Relaxed structures from a DFT study of the aqueous equilibrium [Sn(H2O)5]²⁺ + NH2OH ⇌ [Sn(NH2OH)(H2O)4]²⁺ + H2O; ligand, in any protonation state: hydroxylamine

They can include metastable forms and fragments. Learned potentials proposed many of the starting structures.

A dissolved species (11 H, 1 N, 5 O and 1 Sn atoms, charge +2, singlet), relaxed in B3LYP-D4 in a continuum of water:
18
pbc="F F F"
Sn 0.118 -0.087 1.222
N -0.628 -0.418 -1.753
O 0.38 -0.709 -0.841
H -1.551 -0.708 -1.371
H -0.674 0.594 -1.953
O 2.025 -1.755 1.183
O -2.321 -0.945 0.393
O -0.992 1.797 0.035
O 1.906 1.439 0.603
H -0.447 -0.924 -2.632
H 2.532 -1.754 0.353
H 2.68 -1.591 1.882
H -3.056 -0.391 0.702
H -2.523 -1.84 0.712
H -1.899 1.982 0.334
H -0.507 2.633 0.137
H 2.639 1.472 1.242
H 2.317 1.204 -0.248

A dissolved species (9 H, 1 N, 4 O and 1 Sn atoms, charge +2, singlet), relaxed in B3LYP-D4 in a continuum of water:
15
pbc="F F F"
Sn 0.609 -1.445 0.112
N -0.043 1.358 1.257
O 0.972 0.416 1.149
H -0.085 1.962 0.421
H 0.132 1.957 2.078
O -0.554 -0.113 -1.41
O 2.444 -0.548 -1.207
O -1.66 -0.943 1.128
H -0.105 0.015 -2.264
H 2.614 -1.009 -2.046
H -1.85 -1.472 1.921
H -1.464 -0.39 -1.62
H 2.376 0.396 -1.432
H -0.966 0.893 1.375
H -2.42 -1.076 0.536

A dissolved species (7 H, 1 N, 3 O and 1 Sn atoms, charge +2, singlet), relaxed in B3LYP-D4 in a continuum of water:
12
pbc="F F F"
Sn 1.218 1.452 0.239
N -1.253 0.156 -1.161
O -0.553 1.339 -0.956
H -0.625 -0.668 -1.109
H -2 0.04 -0.456
O 0.002 0.547 1.967
O 1.352 -0.79 -0.359
H 1.539 -1.427 0.355
H 0.461 0.489 2.825
H -0.426 -0.318 1.827
H -1.692 0.174 -2.094
H 1.976 -0.995 -1.079

A dissolved species (11 H, 1 N, 5 O and 1 Sn atoms, charge +2, singlet), relaxed in B3LYP-D4 in a continuum of water:
18
pbc="F F F"
Sn 0.09 -0.115 1.252
N -0.478 -0.476 -1.755
O 0.467 -0.777 -0.781
H -1.428 -0.743 -1.423
H -0.489 0.534 -1.968
O 1.911 -1.845 1.347
O -2.313 -0.959 0.275
O -0.894 1.786 -0.043
O 2.029 1.266 0.786
H -0.257 -0.997 -2.615
H 2.423 -1.933 0.525
H 2.57 -1.658 2.038
H -3.057 -0.383 0.515
H -2.557 -1.841 0.598
H -1.812 1.997 0.195
H -0.396 2.611 0.084
H 2.214 1.361 -0.164
H 1.976 2.172 1.134

A dissolved species (13 H, 1 N, 6 O and 1 Sn atoms, charge +2, singlet), relaxed in B3LYP-D4 in a continuum of water:
21
pbc="F F F"
Sn -0.291 0.537 -0.926
N 0.728 -0.346 1.847
O -0.303 -0.578 0.943
H 1.649 -0.443 1.375
H 0.663 -1.022 2.621
O 2.306 -0.14 -0.423
O 0.694 -1.895 -1.814
O -2.196 1.702 0.2
O 0.671 2.257 0.74
O -2.264 -1 -1.161
H 0.677 0.613 2.229
H 3.011 0.433 -0.759
H 2.252 -0.901 -1.032
H 0.546 -2.074 -2.756
H 0.348 -2.674 -1.35
H -3.026 1.639 -0.302
H -2.393 1.303 1.064
H 0.088 3.029 0.823
H 1.537 2.614 0.484
H -1.983 -1.872 -1.488
H -2.715 -1.181 -0.318

A dissolved species (13 H, 1 N, 6 O and 1 Sn atoms, charge +2, singlet), relaxed in B3LYP-D4 in a continuum of water:
21
pbc="F F F"
Sn -0.349 0.581 -0.881
N 0.798 -0.42 1.801
O -0.28 -0.604 0.941
H 0.786 -1.154 2.523
H 0.756 0.504 2.259
O 2.271 -0.148 -0.523
O 0.614 -1.842 -1.904
O -2.162 1.732 0.381
O 0.726 2.228 0.774
O -2.337 -0.938 -1.076
H 1.691 -0.468 1.27
H 2.158 -0.886 -1.153
H 2.972 0.419 -0.881
H 0.295 -2.643 -1.458
H 0.449 -1.995 -2.848
H -3.013 1.736 -0.088
H -2.344 1.303 1.234
H 0.158 3.004 0.909
H 1.583 2.581 0.485
H -2.097 -1.751 -1.55
H -2.675 -1.24 -0.215

A dissolved species with 12 outer waters (37 H, 1 N, 18 O and 1 Sn atoms, charge +2, singlet), relaxed in B3LYP-D4 in a continuum of water:
57
pbc="F F F"
Sn 0.632 0.278 -0.603
N 0.913 -0.654 2.364
O 0.056 -0.825 1.271
H 0.38 -0.794 3.263
H 1.283 0.325 2.337
O 2.812 -0.47 0.115
O 0.911 -1.86 -1.577
O -2.714 2.694 0.538
O 1.375 1.852 1.448
O -1.934 -0.391 -1.032
H 1.699 -1.317 2.313
H 2.959 -1.359 -0.249
H 3.501 0.112 -0.314
H 0.507 -2.569 -1.024
H 0.498 -1.909 -2.487
H -2.634 2.542 -0.433
H -2.713 1.798 0.929
H 0.708 2.582 1.536
H 2.249 2.286 1.277
H -2.146 -1.342 -1.198
H -2.341 -0.197 -0.162
O -2.491 -3.075 -1.246
H -3.328 -3.313 -0.818
H -1.779 -3.327 -0.608
O -2.451 0.103 1.705
H -1.551 -0.312 1.666
H -3.054 -0.581 2.033
O 4.44 1.256 -1.102
H 5.346 1.021 -1.354
H 3.954 1.456 -1.943
O -0.478 -0.675 4.766
H -0.974 0.163 4.587
H -1.159 -1.352 4.894
O -0.16 -1.875 -4.016
H -0.839 -2.597 -4.05
H 0.489 -2.102 -4.7
O -2.399 2.065 -2.172
H -2.296 1.111 -1.953
H -3.214 2.121 -2.693
O -1.791 1.611 3.967
H -1.154 2.281 3.672
H -2.1 1.183 3.137
O -0.467 3.829 1.533
H -0.702 4.225 2.385
H -1.312 3.446 1.176
O 3.772 3.027 0.893
H 4.123 2.438 0.184
H 4.411 2.96 1.618
O -0.329 -3.345 0.357
H 0.018 -4.068 0.9
H -0.213 -2.51 0.875
O -2.029 -3.847 -3.832
H -2.275 -3.636 -2.898
H -2.835 -3.692 -4.348
O 2.883 1.788 -3.256
H 2.708 1 -3.795
H 3.236 2.439 -3.883

A dissolved species with 12 outer waters (35 H, 1 N, 17 O and 1 Sn atoms, charge +2, singlet), relaxed in B3LYP-D4 in a continuum of water:
54
pbc="F F F"
Sn 0.898 -0.291 2.08
N -0.386 0.064 -0.777
O 0.744 -0.472 -0.144
H -1.213 -0.145 -0.173
H -0.285 1.089 -0.892
O 2.999 -1.658 1.387
O -1.762 -0.892 1.369
O -0.337 1.748 1.91
O 2.604 1.245 1.652
H -0.513 -0.41 -1.701
H 2.823 -2.587 1.083
H 3.475 -1.236 0.654
H -2.428 -0.328 1.813
H -2.14 -1.774 1.161
H -1.309 1.65 2.081
H -0.228 2.255 1.074
H 2.951 1.086 0.731
H 2.354 2.209 1.672
O 0.164 3.027 -0.512
H 0.842 2.95 -1.236
H -0.522 3.622 -0.85
O 0.836 0.876 -4.142
H -0.103 0.77 -3.918
H 1.221 0.004 -3.96
O 2.021 2.624 -2.42
H 1.601 2.05 -3.11
H 2.424 3.368 -2.893
O -0.833 -1.675 -2.962
H -0.775 -1.511 -3.914
H -1.764 -1.967 -2.788
O -2.948 1.282 2.531
H -3.071 1.357 3.511
H -3.653 1.812 2.13
O 3.158 0.58 -0.906
H 2.289 0.122 -0.821
H 2.947 1.363 -1.461
O 1.949 3.868 1.507
H 1.319 3.776 0.759
H 2.688 4.388 1.155
O 2.442 -4.189 0.531
H 3.135 -4.537 -0.05
H 1.695 -3.95 -0.068
O 0.289 -3.107 -0.754
H 0.533 -2.201 -0.438
H 0.069 -2.95 -1.693
O -3.297 -2.563 -2.187
H -3.039 -2.874 -1.287
H -3.945 -1.858 -2.036
O -2.253 -3.349 0.244
H -2.441 -4.213 0.641
H -1.31 -3.381 -0.058
O -3.133 1.382 5.249
H -2.748 2.192 5.622
H -4.036 1.358 5.603
